Relaxed structures: SrBiBS4

Biaxial strain was applied to SrBiBS4 in the (100) plane. Positive strain is tensile. Indices refer to the conventional cell of the ordered crystal (C2/m). The atoms and the rest of the lattice relaxed, so that the only stress is the imposed one.

SrBiBS4 (C2/m), -2.4% biaxial strain in the (100) plane, relaxed in r2SCAN:
{"group": "C2/m", "cell": {"a": 14.72, "b": 6.051, "c": 7.41, "beta": 101.67}, "sites": [["B", "4i", 0.1063, 0, 0.652], ["Bi", "4i", 0.0448, 0.5, 0.7591], ["S", "4i", 0.0355, 0, 0.823], ["S", "4i", 0.1643, 0.5, 0.0561], ["S", "8j", 0.1418, 0.2531, 0.5627], ["Sr", "4i", 0.1834, 0, 0.1866]]}

SrBiBS4 (C2/m), -2.4% biaxial strain in the (100) plane, relaxed in PBEsol:
{"group": "C2/m", "cell": {"a": 14.181, "b": 5.97, "c": 7.267, "beta": 101.5}, "sites": [["B", "4i", 0.1047, 0, 0.6455], ["Bi", "4i", 0.0315, 0.5, 0.756], ["S", "4i", 0.0336, 0, 0.8243], ["S", "4i", 0.1568, 0.5, 0.0641], ["S", "8j", 0.1403, 0.2577, 0.5555], ["Sr", "4i", 0.1864, 0, 0.19]]}

SrBiBS4 (C2/m), -1.2% biaxial strain in the (100) plane, relaxed in r2SCAN:
{"group": "C2/m", "cell": {"a": 14.582, "b": 6.126, "c": 7.501, "beta": 101.88}, "sites": [["B", "4i", 0.1061, 0, 0.6543], ["Bi", "4i", 0.0441, 0.5, 0.7587], ["S", "4i", 0.0349, 0, 0.8234], ["S", "4i", 0.1639, 0.5, 0.0542], ["S", "8j", 0.1417, 0.2516, 0.5666], ["Sr", "4i", 0.183, 0, 0.1846]]}

SrBiBS4 (C2/m), -1.2% biaxial strain in the (100) plane, relaxed in PBEsol:
{"group": "C2/m", "cell": {"a": 14.066, "b": 6.044, "c": 7.357, "beta": 101.69}, "sites": [["B", "4i", 0.1047, 0, 0.6477], ["Bi", "4i", 0.0314, 0.5, 0.7563], ["S", "4i", 0.0335, 0, 0.8249], ["S", "4i", 0.157, 0.5, 0.0623], ["S", "8j", 0.1401, 0.2563, 0.559], ["Sr", "4i", 0.1859, 0, 0.1886]]}

SrBiBS4 (C2/m), +1.2% biaxial strain in the (100) plane, relaxed in r2SCAN:
{"group": "C2/m", "cell": {"a": 14.365, "b": 6.274, "c": 7.683, "beta": 102.46}, "sites": [["B", "4i", 0.1057, 0, 0.6603], ["Bi", "4i", 0.043, 0.5, 0.7573], ["S", "4i", 0.0329, 0, 0.8233], ["S", "4i", 0.1629, 0.5, 0.0502], ["S", "8j", 0.1422, 0.2485, 0.5766], ["Sr", "4i", 0.1827, 0, 0.1771]]}

SrBiBS4 (C2/m), +1.2% biaxial strain in the (100) plane, relaxed in PBEsol:
{"group": "C2/m", "cell": {"a": 13.892, "b": 6.191, "c": 7.535, "beta": 102.33}, "sites": [["B", "4i", 0.1048, 0, 0.6537], ["Bi", "4i", 0.0318, 0.5, 0.756], ["S", "4i", 0.0325, 0, 0.8253], ["S", "4i", 0.1577, 0.5, 0.0579], ["S", "8j", 0.1403, 0.2531, 0.5683], ["Sr", "4i", 0.1858, 0, 0.1821]]}

SrBiBS4 (C2/m), +2.4% biaxial strain in the (100) plane, relaxed in r2SCAN:
{"group": "C2/m", "cell": {"a": 14.272, "b": 6.349, "c": 7.774, "beta": 102.84}, "sites": [["B", "4i", 0.1055, 0, 0.6637], ["Bi", "4i", 0.0424, 0.5, 0.7564], ["S", "4i", 0.0315, 0, 0.8228], ["S", "4i", 0.1621, 0.5, 0.0482], ["S", "8j", 0.1426, 0.2469, 0.5823], ["Sr", "4i", 0.1829, 0, 0.1719]]}

SrBiBS4 (C2/m), +2.4% biaxial strain in the (100) plane, relaxed in PBEsol:
{"group": "C2/m", "cell": {"a": 13.823, "b": 6.264, "c": 7.625, "beta": 102.75}, "sites": [["B", "4i", 0.1048, 0, 0.6574], ["Bi", "4i", 0.0319, 0.5, 0.7554], ["S", "4i", 0.0312, 0, 0.8248], ["S", "4i", 0.1577, 0.5, 0.0556], ["S", "8j", 0.1408, 0.2515, 0.5743], ["Sr", "4i", 0.186, 0, 0.1768]]}

SrBiBS4 (C2/m), +2.4% biaxial strain in the (100) plane, other dimensions held, relaxed in r2SCAN:
{"group": "C2/m", "cell": {"a": 14.484, "b": 6.349, "c": 7.774, "beta": 102.41}, "sites": [["B", "4i", 0.1059, 0, 0.6638], ["Bi", "4i", 0.0457, 0.5, 0.7569], ["S", "4i", 0.0324, 0, 0.823], ["S", "4i", 0.1636, 0.5, 0.0466], ["S", "8j", 0.1431, 0.2463, 0.5818], ["Sr", "4i", 0.1819, 0, 0.1716]]}

SrBiBS4 (C2/m), +2.4% biaxial strain in the (100) plane, other dimensions held, relaxed in PBEsol:
{"group": "C2/m", "cell": {"a": 13.991, "b": 6.264, "c": 7.625, "beta": 102.26}, "sites": [["B", "4i", 0.1048, 0, 0.6575], ["Bi", "4i", 0.0345, 0.5, 0.7559], ["S", "4i", 0.0314, 0, 0.8248], ["S", "4i", 0.1581, 0.5, 0.054], ["S", "8j", 0.1411, 0.2511, 0.5742], ["Sr", "4i", 0.1854, 0, 0.1764]]}
